Relaxed structures: P4/mmm NbIr(110) on I4/mcm Mo2B(001)

2 cells of NbIr(110) on 1 of Mo2B(001), with [1-1-1] along [010]; the film is strained by +1.5% and −3.0% in the plane and +1.5% along its normal. The learned potential PET-MAD placed the film on the substrate, for up to three pairs of terminations. DFT then relaxed up to 6 Å on each side of the interface, with the rest of the substrate held and the rest of the film rigid, and the same atoms of each slab alone.

The interface (10 B, 12 Ir, 20 Mo and 12 Nb atoms), relaxed in r2SCAN+rVV10:
54
Lattice="5.5335 0 0 0 5.5335 0 0 0 35.84" pbc="T T F"
B 2.768 2.764 6.639
B 0 5.533 6.641
Mo 1.824 0.943 7.32
Mo 4.588 1.823 7.32
Mo 0.943 3.709 7.32
Mo 3.711 4.589 7.318
B 2.768 2.766 8.487
B 0 5.533 8.486
Mo 3.714 0.945 9.659
Mo 0.946 1.821 9.659
Mo 4.587 3.715 9.659
Mo 1.819 4.586 9.659
B 0.001 0 10.857
B 2.767 2.766 10.853
Mo 1.827 0.941 12.039
Mo 4.593 1.827 12.038
Mo 0.941 3.705 12.038
Mo 3.707 4.591 12.039
B 2.767 2.766 13.235
B 0 5.533 13.226
Mo 3.696 0.927 14.414
Mo 0.926 1.837 14.411
Mo 4.607 3.694 14.411
Mo 1.837 4.605 14.414
B 2.766 2.766 15.522
B 0 5.532 15.529
Mo 1.694 1.073 16.775
Mo 4.466 1.7 16.759
Mo 1.066 3.832 16.76
Mo 3.839 4.459 16.775
Ir 2.766 2.765 18.864
Nb 2.766 5.532 18.945
Ir 5.533 5.532 18.863
Nb 5.532 2.765 18.977
Ir 4.181 1.414 20.946
Ir 1.35 4.117 20.945
Nb 1.43 1.334 21.014
Nb 4.102 4.196 21.015
Ir 2.766 2.765 23.006
Nb 5.532 2.765 23.001
Nb 2.765 5.531 23.024
Ir 5.532 5.532 23.006
Ir 4.148 1.381 25.047
Ir 1.381 4.147 25.047
Nb 1.381 1.383 25.054
Nb 4.148 4.149 25.054
Nb 2.769 0.001 27.095
Nb 0.002 2.768 27.095
Ir 2.765 2.762 27.113
Ir 5.532 5.529 27.113
Ir 4.151 1.382 29.078
Ir 1.385 4.149 29.078
Nb 1.39 1.384 29.172
Nb 4.157 4.151 29.172

The strained slab of P4/mmm NbIr(110) alone (12 Ir and 12 Nb atoms), relaxed in r2SCAN+rVV10:
24
Lattice="5.5335 0 0 0 5.5335 0 0 0 24" pbc="T T F"
Nb 5.382 2.917 6.724
Nb 2.775 5.513 6.912
Ir 0.04 0.029 7.117
Ir 2.741 2.721 7.117
Ir 3.96 1.222 9.045
Nb 1.167 1.596 9.013
Nb 4.312 3.984 8.997
Ir 1.538 4.332 9.042
Ir 0.008 0.014 11.067
Ir 2.747 2.755 11.067
Nb 2.783 5.51 11.077
Nb 5.509 2.785 11.152
Nb 1.382 1.38 13.138
Ir 4.149 1.378 13.131
Ir 1.382 4.145 13.131
Nb 4.149 4.147 13.138
Nb 0.003 2.765 15.178
Ir 2.766 2.76 15.197
Nb 2.769 5.532 15.178
Ir 5.532 5.526 15.197
Ir 4.152 1.379 17.162
Ir 1.385 4.146 17.162
Nb 1.391 1.382 17.255
Nb 4.158 4.149 17.255

The interface (10 B, 12 Ir, 20 Mo and 12 Nb atoms), relaxed in r2SCAN+rVV10:
54
Lattice="5.5335 0 0 0 5.5335 0 0 0 35.84" pbc="T T F"
B 2.766 2.764 6.52
Mo 1.793 0.944 7.232
Mo 4.587 1.792 7.234
Mo 0.943 3.737 7.232
Mo 3.739 4.586 7.232
B 2.767 2.766 8.303
B 5.533 0 8.422
Mo 3.699 0.959 9.545
Mo 0.96 1.835 9.546
Mo 4.573 3.7 9.545
Mo 1.832 4.572 9.544
B 0.001 0 10.692
B 2.767 2.766 10.807
Mo 1.827 0.94 11.935
Mo 4.594 1.827 11.935
Mo 0.94 3.706 11.935
Mo 3.706 4.594 11.935
B 2.77 2.768 13.018
B 5.529 0.005 13.23
Mo 3.672 0.981 14.314
Mo 0.959 1.87 14.301
Mo 4.56 3.688 14.314
Mo 1.866 4.58 14.291
B 5.495 0.012 15.312
B 2.805 2.762 15.643
Mo 1.753 0.887 16.612
Mo 0.95 3.792 16.606
Mo 4.666 1.751 16.738
Mo 3.844 4.593 16.741
B 2.709 2.631 17.491
Ir 0.256 5.488 18.827
Nb 3.132 0.56 18.985
Nb 0.83 2.721 19.013
Ir 3.682 3.372 19.138
Ir 2.02 4.462 21.046
Ir 4.778 1.682 21.089
Nb 2.008 1.665 21.165
Nb 4.864 4.537 21.203
Ir 3.454 3.127 23.14
Ir 0.613 0.292 23.183
Nb 3.349 0.366 23.189
Nb 0.705 3.033 23.188
Nb 2.025 1.703 25.215
Ir 4.792 1.701 25.208
Ir 2.025 4.468 25.208
Nb 4.792 4.47 25.215
Ir 0.642 0.316 27.274
Nb 3.413 0.322 27.256
Nb 0.646 3.088 27.256
Ir 3.409 3.083 27.274
Ir 4.795 1.702 29.239
Ir 2.028 4.469 29.239
Nb 2.034 1.705 29.333
Nb 4.801 4.472 29.333

The interface (10 B, 12 Ir, 20 Mo and 12 Nb atoms), relaxed in r2SCAN+rVV10:
54
Lattice="5.5335 0 0 0 5.5335 0 0 0 35.84" pbc="T T F"
Mo 3.805 0.825 6.875
Mo 0.818 1.728 6.872
Mo 4.71 3.8 6.877
Mo 1.728 4.716 6.874
B 2.761 2.766 7.556
B 5.532 5.533 8.187
Mo 1.859 0.998 9.148
Mo 4.535 1.86 9.149
Mo 0.994 3.673 9.149
Mo 3.671 4.54 9.15
B 5.533 5.533 10.211
B 2.768 2.767 10.435
Mo 3.706 0.94 11.529
Mo 0.94 1.827 11.529
Mo 4.594 3.706 11.529
Mo 1.827 4.594 11.529
B 2.767 2.767 12.619
B 0 0 12.819
Mo 1.845 0.971 13.906
Mo 4.571 1.852 13.891
Mo 0.962 3.681 13.891
Mo 3.689 4.562 13.906
B 0 0 14.95
B 2.767 2.766 15.213
Mo 3.702 0.882 16.209
Mo 1.831 4.65 16.209
Mo 0.897 1.83 16.278
Mo 4.638 3.702 16.277
B 2.767 2.766 17.264
B 0 5.532 17.428
Ir 4.486 1.709 18.596
Ir 1.048 3.822 18.596
Nb 1.729 1.081 18.691
Nb 3.805 4.45 18.691
Ir 2.767 2.765 20.696
Ir 0 5.532 20.678
Nb 0.001 2.765 20.848
Nb 2.767 5.532 20.864
Nb 1.419 1.344 22.833
Ir 4.178 1.409 22.787
Ir 1.356 4.121 22.787
Nb 4.115 4.186 22.833
Ir 2.766 2.764 24.841
Nb 5.533 2.766 24.848
Nb 2.766 5.533 24.848
Ir 5.533 5.531 24.841
Nb 1.387 1.384 26.889
Ir 4.15 1.379 26.907
Ir 1.383 4.146 26.907
Nb 4.154 4.151 26.889
Ir 2.769 2.765 28.872
Ir 0.003 5.532 28.872
Nb 2.775 0.001 28.966
Nb 0.008 2.768 28.966
